Relaxed structures: Sr0.5Pb0.5Ti0.75Ge0.25O3/LaAlO3 on Sr0.5Pb0.5Ti0.75Ge0.25O3(001)

Each layer is strained to the substrate's lattice, and an alloy is one ordered cell. In a superlattice, the layers' middles were held while the interfaces relaxed.

Bulk Sr0.5Pb0.5Ti0.75Ge0.25O3, strained in its (001) plane, started from a⁻a⁻c⁻ tilts (Sr0.5Pb0.5Ti0.75Ge0.25O3), relaxed in r2SCAN:
{"group": "P-1", "cell": {"a": 5.509, "b": 5.509, "c": 7.796, "alpha": 90.0, "beta": 90.01, "gamma": 90.0}, "sites": [["Ge", "1h", 0.5, 0.5, 0.5], ["O", "2i", 0.0003, 0.9999, 0.2513], ["O", "2i", 0.2506, 0.7502, 0.9998], ["O", "2i", 0.256, 0.2524, 0.5002], ["O", "2i", 0.2562, 0.2442, 0.9999], ["O", "2i", 0.2572, 0.7488, 0.5002], ["O", "2i", 0.4995, 0.5001, 0.2553], ["Pb", "2i", 0, 0.4999, 0.7469], ["Sr", "2i", 0.5, 0, 0.2511], ["Ti", "1a", 0, 0, 0], ["Ti", "1b", 0, 0, 0.5], ["Ti", "1e", 0.5, 0.5, 0]]}

Bulk LaAlO3, strained in its (001) plane, started from a⁻a⁻c⁻ tilts (LaAlO3), relaxed in r2SCAN:
{"group": "C2/c", "cell": {"a": 9.244, "b": 5.509, "c": 5.509, "beta": 126.57}, "sites": [["Al", "4c", 0.25, 0.25, 0], ["La", "4e", 0, 0.2493, 0.25], ["O", "4e", 0, 0.2044, 0.75], ["O", "8f", 0.2269, 0.4995, 0.7264]]}

A superlattice of the two layers (11 Al, 3 Ge, 11 La, 72 O, 6 Pb, 7 Sr and 10 Ti atoms), relaxed in r2SCAN:
120
Lattice="5.509 0 0 0 5.509 0 -0.0001 0.0007 45.7483" pbc="T T T"
O 4.143 1.361 0.139
O 4.138 4.153 0.137
La 0 2.753 1.831
La 2.742 5.506 1.842
O 0.215 0 1.851
O 2.544 2.755 1.873
O 4.123 1.372 3.546
O 4.139 4.12 3.547
Al 5.501 0.001 3.705
Al 2.762 2.754 3.732
O 1.371 1.387 3.869
O 1.388 4.138 3.869
La 2.758 0.002 5.569
O 3.001 2.753 5.573
La 5.508 2.757 5.566
O 5.263 5.508 5.565
O 1.377 1.377 7.252
O 1.377 4.132 7.252
Al 0 0 7.424
Al 2.754 2.755 7.424
O 4.132 1.377 7.596
O 4.132 4.132 7.596
O 0.251 0 9.28
La 2.751 0 9.28
La 0.004 2.754 9.28
O 2.503 2.755 9.28
O 4.132 1.377 10.965
O 4.132 4.132 10.965
Al 0 0 11.136
Al 2.754 2.755 11.136
O 1.377 1.377 11.308
O 1.377 4.132 11.308
La 2.758 0 12.992
O 5.258 0 12.992
O 3.006 2.754 12.992
La 5.505 2.755 12.992
O 1.368 1.386 14.679
O 1.383 4.14 14.684
Al 5.503 0.001 14.846
Al 2.76 2.755 14.846
O 4.12 1.368 15.009
O 4.135 4.128 15.011
O 0.225 0.005 16.697
La 2.751 0.005 16.719
O 2.532 2.749 16.696
La 0.009 2.758 16.699
O 4.158 1.413 18.437
O 4.118 4.14 18.418
Al 0.008 0.005 18.544
Al 2.734 2.758 18.546
O 1.362 1.389 18.687
O 1.327 4.088 18.682
La 5.493 2.769 20.346
Sr 2.746 0.011 20.384
O 2.926 2.762 20.443
O 5.363 5.49 20.432
O 1.245 1.505 22.221
Ti 5.489 0.003 22.335
O 1.486 4.235 22.27
O 4.002 1.247 22.425
Ti 2.755 2.757 22.354
O 4.256 3.999 22.419
O 0.082 0.009 24.317
Sr 2.754 5.492 24.346
O 2.677 2.745 24.361
Pb 5.503 2.742 24.364
O 4.109 1.396 26.233
O 4.077 4.133 26.222
O 1.432 1.36 26.304
Ge 2.751 2.747 26.264
O 1.394 4.1 26.298
Ti 0.016 5.504 26.259
O 2.786 2.756 28.168
Pb 5.497 2.752 28.199
Sr 2.76 5.506 28.207
O 5.485 5.503 28.202
Ti 0 0 30.16
O 4.098 1.347 30.159
O 1.382 1.376 30.16
Ti 2.754 2.755 30.16
O 4.127 4.134 30.159
O 1.411 4.163 30.16
Sr 2.754 0.001 32.117
O 5.508 0.001 32.118
Pb 0 2.755 32.132
O 2.755 2.754 32.15
Ti 0 0 34.057
O 1.42 1.381 34.057
O 4.102 1.395 34.057
Ge 2.754 2.755 34.057
O 1.406 4.115 34.056
O 4.089 4.129 34.057
O 0.001 0 35.995
Pb 0 2.755 35.982
O 2.754 2.755 35.963
Sr 2.755 5.509 35.996
O 1.386 1.375 37.936
Ti 2.75 2.755 37.943
O 1.409 4.158 37.936
Ti 0.003 0 37.975
O 4.1 1.351 37.971
O 4.123 4.136 37.972
O 0.048 0 39.916
Pb 0.01 2.755 39.914
O 2.695 2.754 39.943
Sr 2.748 5.508 39.911
O 4.094 1.387 41.798
Ge 2.756 2.754 41.828
O 4.092 4.124 41.799
Ti 5.486 0.002 41.901
O 1.415 1.39 41.909
O 1.413 4.118 41.91
Pb 0.018 2.76 43.739
O 2.856 2.754 43.735
Sr 2.749 5.508 43.771
O 5.404 5.508 43.812
O 1.388 1.351 45.659
Ti 2.73 2.752 45.664
O 1.378 4.149 45.659
Al 0.009 5.507 45.711
